Relaxed structures: Pm-3m SrTl(110) on Pnma NaMgF3(010)

4 cells of SrTl(110) on 3 of NaMgF3(010), with [1-10] along [100]; the film is strained by −2.0% and −4.6% in the plane and +1.5% along its normal. The learned potential PET-MAD placed the film on the substrate, for up to three pairs of terminations. DFT then relaxed up to 6 Å on each side of the interface, with the rest of the substrate held and the rest of the film rigid, and the same atoms of each slab alone.

The interface (90 F, 30 Mg, 30 Na, 20 Sr and 20 Tl atoms), relaxed in r2SCAN+rVV10:
190
Lattice="0 5.4421 0 -15.8064 0 0 0 0 46.08" pbc="T T F"
F -12.762 2.548 7.003
F -7.494 2.548 7.003
F -2.225 2.548 7.003
F -10.949 5.267 7.005
F -5.681 5.267 7.005
F -0.412 5.267 7.005
Na -13.104 0.33 7.179
Na -7.835 0.33 7.179
Na -2.566 0.33 7.179
Na -10.606 3.05 7.175
Na -5.337 3.05 7.175
Na -0.069 3.05 7.175
F -14.783 1.641 8.548
F -9.515 1.641 8.548
F -4.246 1.641 8.548
F -14.198 4.364 8.549
F -8.93 4.364 8.549
F -3.661 4.364 8.549
Mg -15.797 0.006 8.903
Mg -10.528 0.006 8.903
Mg -5.259 0.006 8.903
Mg -13.184 2.728 8.902
Mg -7.915 2.728 8.902
Mg -2.647 2.728 8.902
F -12.14 1.087 9.281
F -6.871 1.087 9.281
F -1.603 1.087 9.281
F -11.57 3.808 9.283
F -6.302 3.808 9.283
F -1.033 3.808 9.283
F -15.308 0.169 10.813
F -10.039 0.169 10.813
F -4.771 0.169 10.813
Na -10.619 2.422 10.831
Na -5.35 2.422 10.831
Na -0.081 2.422 10.831
F -13.672 2.887 10.813
F -8.403 2.887 10.813
F -3.135 2.887 10.813
Na -13.095 5.144 10.829
Na -7.826 5.144 10.829
Na -2.557 5.144 10.829
F -12.124 1.101 12.336
F -6.855 1.101 12.336
F -1.586 1.101 12.336
F -11.586 3.822 12.336
F -6.317 3.822 12.336
F -1.048 3.822 12.336
Mg -10.538 0 12.717
Mg -5.269 0 12.717
Mg 0 0 12.717
Mg -13.172 2.721 12.717
Mg -7.903 2.721 12.717
Mg -2.634 2.721 12.717
F -14.758 1.62 13.097
F -9.489 1.62 13.097
F -4.22 1.62 13.097
F -14.22 4.341 13.097
F -8.952 4.341 13.097
F -3.683 4.341 13.097
Na -13.246 0.296 14.605
Na -7.977 0.296 14.605
Na -2.709 0.296 14.605
F -12.663 2.548 14.605
F -7.394 2.548 14.605
F -2.125 2.548 14.605
Na -15.732 3.017 14.605
Na -10.463 3.017 14.605
Na -5.195 3.017 14.605
F -11.047 5.269 14.605
F -5.778 5.269 14.605
F -0.509 5.269 14.605
F -14.758 1.62 16.112
F -9.489 1.62 16.112
F -4.22 1.62 16.112
F -14.22 4.341 16.112
F -8.952 4.341 16.112
F -3.683 4.341 16.112
Mg -10.538 0 16.493
Mg -5.269 0 16.493
Mg 0 0 16.493
Mg -13.172 2.721 16.493
Mg -7.903 2.721 16.493
Mg -2.634 2.721 16.493
F -12.124 1.101 16.874
F -6.855 1.101 16.874
F -1.586 1.101 16.874
F -11.586 3.822 16.874
F -6.317 3.822 16.874
F -1.048 3.822 16.874
F -15.297 0.173 18.381
F -10.028 0.173 18.381
F -4.76 0.173 18.381
Na -10.612 2.425 18.381
Na -5.343 2.425 18.381
Na -0.074 2.425 18.381
F -13.681 2.894 18.381
F -8.412 2.894 18.381
F -3.143 2.894 18.381
Na -13.098 5.146 18.381
Na -7.829 5.146 18.381
Na -2.56 5.146 18.381
F -12.12 1.102 19.937
F -11.579 3.813 19.882
F -6.311 3.827 19.887
F -1.051 3.821 19.863
F -6.85 1.089 19.972
F -1.602 1.128 19.972
Mg -13.189 2.729 20.288
Mg -7.899 2.725 20.281
Mg -2.644 2.76 20.302
Mg -15.805 5.439 20.264
Mg -10.535 5.432 20.279
Mg -5.254 5.436 20.289
F -14.79 1.643 20.631
F -9.475 1.612 20.639
F -14.203 4.374 20.644
F -3.66 4.394 20.634
F -4.228 1.637 20.677
F -8.942 4.342 20.662
Na -10.518 2.961 22.116
F -0.547 5.18 22.113
Na -7.965 0.211 22.224
F -12.689 2.649 22.178
F -7.39 2.706 22.19
Na -5.149 2.949 22.225
Na -15.797 2.968 22.175
F -10.987 5.176 22.186
F -5.647 5.172 22.243
Na -13.211 0.241 22.258
Na -2.736 0.32 22.263
F -2.307 2.836 22.281
F -14.719 1.552 23.519
F -9.481 1.561 23.498
F -4.204 1.565 23.742
F -14.351 4.26 23.755
Mg -0.028 0.059 23.94
Mg -10.603 0.078 24.081
F -1.569 1.125 24.124
Mg -7.953 2.635 24.051
Mg -13.223 2.688 24.101
F -9.051 4.277 24.109
Mg -5.385 0.067 24.158
F -7.035 0.984 24.226
F -12.184 1.089 24.27
Mg -2.602 2.704 24.279
F -3.864 4.27 24.474
F -11.74 3.93 24.629
F -6.516 3.876 24.7
F -1.066 3.972 24.696
Sr -8.003 4.574 26.636
Sr -12.106 4.423 26.992
Sr -0.308 4.244 27.063
Sr -4.133 4.306 27.079
Tl -14.15 1.638 27.31
Tl -9.964 1.697 27.261
Tl -6.095 1.628 27.486
Tl -2.226 1.613 27.479
Tl -9.949 4.403 29.644
Tl -6.214 4.39 29.776
Tl -2.19 4.346 29.929
Tl -14.065 4.358 29.852
Sr -12.025 1.661 30.113
Sr -0.202 1.632 30.214
Sr -8.114 1.671 30.207
Sr -4.177 1.644 30.272
Tl -14.04 1.652 33.033
Tl -10.088 1.652 33.033
Tl -6.136 1.652 33.033
Tl -2.185 1.652 33.033
Sr -12.064 4.373 33.033
Sr -8.112 4.373 33.033
Sr -4.161 4.373 33.033
Sr -0.209 4.373 33.033
Sr -12.064 1.647 35.838
Sr -8.112 1.647 35.838
Sr -4.161 1.647 35.838
Sr -0.209 1.647 35.838
Tl -14.033 4.369 36.216
Tl -10.082 4.369 36.216
Tl -6.13 4.369 36.216
Tl -2.179 4.369 36.216
Tl -14.04 1.679 38.626
Tl -10.088 1.679 38.626
Tl -6.136 1.679 38.626
Tl -2.185 1.679 38.626
Sr -12.063 4.395 39.08
Sr -8.111 4.395 39.08
Sr -4.16 4.395 39.08
Sr -0.208 4.395 39.08

The strained slab of Pm-3m SrTl(110) alone (20 Sr and 20 Tl atoms), relaxed in r2SCAN+rVV10:
40
Lattice="0 5.4421 0 -15.8064 0 0 0 0 25.6" pbc="T T F"
Sr -12.066 4.514 6.771
Sr -8.112 4.516 6.772
Sr -4.159 4.517 6.77
Sr -0.209 4.513 6.763
Tl -14.039 1.795 7.201
Tl -10.09 1.797 7.201
Tl -6.132 1.799 7.199
Tl -2.183 1.799 7.203
Tl -14.035 4.479 9.633
Tl -10.087 4.475 9.635
Tl -6.131 4.476 9.638
Tl -2.179 4.476 9.641
Sr -12.061 1.757 9.99
Sr -8.111 1.754 9.986
Sr -4.158 1.756 9.989
Sr -0.205 1.758 9.989
Tl -14.038 1.768 12.79
Tl -10.087 1.768 12.79
Tl -6.135 1.768 12.79
Tl -2.184 1.768 12.79
Sr -12.062 4.489 12.79
Sr -8.111 4.489 12.79
Sr -4.159 4.489 12.79
Sr -0.208 4.489 12.79
Sr -12.063 1.763 15.594
Sr -8.111 1.763 15.594
Sr -4.16 1.763 15.594
Sr -0.208 1.763 15.594
Tl -14.032 4.486 15.972
Tl -10.081 4.486 15.972
Tl -6.129 4.486 15.972
Tl -2.177 4.486 15.972
Tl -14.039 1.795 18.382
Tl -10.087 1.795 18.382
Tl -6.135 1.795 18.382
Tl -2.184 1.795 18.382
Sr -12.062 4.511 18.837
Sr -8.11 4.511 18.837
Sr -4.159 4.511 18.837
Sr -0.207 4.511 18.837

The interface (90 F, 30 Mg, 30 Na, 20 Sr and 20 Tl atoms), relaxed in r2SCAN+rVV10:
190
Lattice="0 5.4421 0 -15.8064 0 0 0 0 46.08" pbc="T T F"
F -12.057 1.197 6.984
F -6.788 1.197 6.984
F -1.519 1.197 6.984
F -11.655 3.922 6.973
F -6.387 3.922 6.973
F -1.118 3.922 6.973
Mg -10.616 0.027 7.44
Mg -5.347 0.027 7.44
Mg -0.078 0.027 7.44
Mg -13.093 2.751 7.441
Mg -7.824 2.751 7.441
Mg -2.555 2.751 7.441
F -14.654 1.542 7.673
F -9.385 1.542 7.673
F -4.116 1.542 7.673
F -14.326 4.262 7.671
F -9.057 4.262 7.671
F -3.788 4.262 7.671
Na -13.281 0.273 9.234
Na -8.012 0.273 9.234
Na -2.743 0.273 9.234
Na -15.694 2.989 9.233
Na -10.425 2.989 9.233
Na -5.156 2.989 9.233
F -12.655 2.574 9.317
F -7.386 2.574 9.317
F -2.118 2.574 9.317
F -11.055 5.287 9.316
F -5.786 5.287 9.316
F -0.518 5.287 9.316
F -14.75 1.612 10.798
F -9.482 1.612 10.798
F -4.213 1.612 10.798
F -14.228 4.332 10.797
F -8.96 4.332 10.797
F -3.691 4.332 10.797
Mg -13.17 2.719 11.213
Mg -7.901 2.719 11.213
Mg -2.633 2.719 11.213
Mg -10.538 5.439 11.213
Mg -5.269 5.439 11.213
Mg -0.001 5.439 11.213
F -12.117 1.108 11.598
F -6.848 1.108 11.598
F -1.58 1.108 11.598
F -11.592 3.83 11.604
F -6.324 3.83 11.604
F -1.055 3.83 11.604
F -15.297 0.173 13.108
F -10.028 0.173 13.108
F -4.76 0.173 13.108
Na -10.612 2.425 13.108
Na -5.343 2.425 13.108
Na -0.074 2.425 13.108
F -13.681 2.894 13.108
F -8.412 2.894 13.108
F -3.143 2.894 13.108
Na -13.098 5.146 13.108
Na -7.829 5.146 13.108
Na -2.56 5.146 13.108
F -12.124 1.101 14.615
F -6.855 1.101 14.615
F -1.586 1.101 14.615
F -11.586 3.822 14.615
F -6.317 3.822 14.615
F -1.048 3.822 14.615
Mg -10.538 0 14.996
Mg -5.269 0 14.996
Mg 0 0 14.996
Mg -13.172 2.721 14.996
Mg -7.903 2.721 14.996
Mg -2.634 2.721 14.996
F -14.758 1.62 15.377
F -9.489 1.62 15.377
F -4.22 1.62 15.377
F -14.22 4.341 15.377
F -8.952 4.341 15.377
F -3.683 4.341 15.377
Na -13.246 0.296 16.884
Na -7.977 0.296 16.884
Na -2.709 0.296 16.884
F -12.663 2.548 16.884
F -7.394 2.548 16.884
F -2.125 2.548 16.884
Na -15.732 3.017 16.884
Na -10.463 3.017 16.884
Na -5.195 3.017 16.884
F -11.047 5.269 16.884
F -5.778 5.269 16.884
F -0.509 5.269 16.884
F -14.758 1.62 18.391
F -9.489 1.62 18.391
F -4.22 1.62 18.391
F -14.22 4.341 18.391
F -8.952 4.341 18.391
F -3.683 4.341 18.391
Mg -10.538 0 18.772
Mg -5.269 0 18.772
Mg 0 0 18.772
Mg -13.172 2.721 18.772
Mg -7.903 2.721 18.772
Mg -2.634 2.721 18.772
F -12.124 1.101 19.153
F -6.855 1.101 19.153
F -1.586 1.101 19.153
F -11.586 3.822 19.153
F -6.317 3.822 19.153
F -1.048 3.822 19.153
F -3.141 2.901 20.648
Na -13.113 5.112 20.603
Na -2.606 5.128 20.606
F -10.046 0.131 20.69
F -4.839 0.104 20.693
F -15.302 0.166 20.653
Na -10.601 2.444 20.717
Na -0.068 2.446 20.678
F -13.674 2.888 20.658
F -8.314 2.9 20.733
Na -7.848 5.158 20.667
Na -5.379 2.471 20.753
F -12.224 1.048 22.097
F -1.641 1.055 22.086
F -6.893 1.052 22.249
F -1.078 3.832 22.243
F -11.636 3.828 22.262
Mg -0.038 0.031 22.528
Mg -10.613 0.044 22.619
Mg -5.211 0.066 22.623
Mg -13.194 2.675 22.579
Mg -2.636 2.685 22.558
F -6.404 3.871 22.627
Mg -7.998 2.63 22.71
F -9.685 1.718 22.844
F -4.316 1.762 22.783
F -14.825 1.647 22.895
F -14.315 4.269 22.869
F -3.676 4.34 22.887
F -9.035 4.326 23.051
Na -13.382 0.193 24.175
Na -2.576 0.123 24.294
Na -7.539 5.309 24.307
F -2.136 2.32 24.397
Na -10.618 3.231 24.413
Na -0.029 3.188 24.39
F -11.207 0.01 24.502
F -0.365 0.015 24.489
F -12.691 2.327 24.465
Na -5.237 3.1 24.485
F -5.286 0.199 24.615
F -7.676 2.109 24.612
Sr -12.08 1.191 26.721
Sr -0.433 0.936 26.88
Sr -8.245 1.378 27.033
Sr -4.457 0.991 27.062
Tl -14.118 3.841 27.377
Tl -2.474 3.791 27.444
Tl -10.223 3.928 27.556
Tl -6.324 3.879 27.622
Tl -14.149 1.105 29.648
Tl -10.3 1.136 29.812
Tl -2.367 1.088 29.808
Tl -6.313 1.117 29.938
Sr -0.365 3.818 30.213
Sr -12.253 3.839 30.264
Sr -4.319 3.824 30.335
Sr -8.3 3.851 30.345
Sr -12.238 1.119 33.111
Sr -8.287 1.119 33.111
Sr -4.335 1.119 33.111
Sr -0.384 1.119 33.111
Tl -14.214 3.84 33.111
Tl -10.263 3.84 33.111
Tl -6.311 3.84 33.111
Tl -2.359 3.84 33.111
Sr -12.239 3.835 35.915
Sr -8.287 3.835 35.915
Sr -4.335 3.835 35.915
Sr -0.384 3.835 35.915
Tl -14.208 1.116 36.294
Tl -10.256 1.116 36.294
Tl -6.305 1.116 36.294
Tl -2.353 1.116 36.294
Tl -14.214 3.868 38.703
Tl -10.263 3.868 38.703
Tl -6.311 3.868 38.703
Tl -2.36 3.868 38.703
Sr -12.238 1.141 39.158
Sr -8.286 1.141 39.158
Sr -4.335 1.141 39.158
Sr -0.383 1.141 39.158
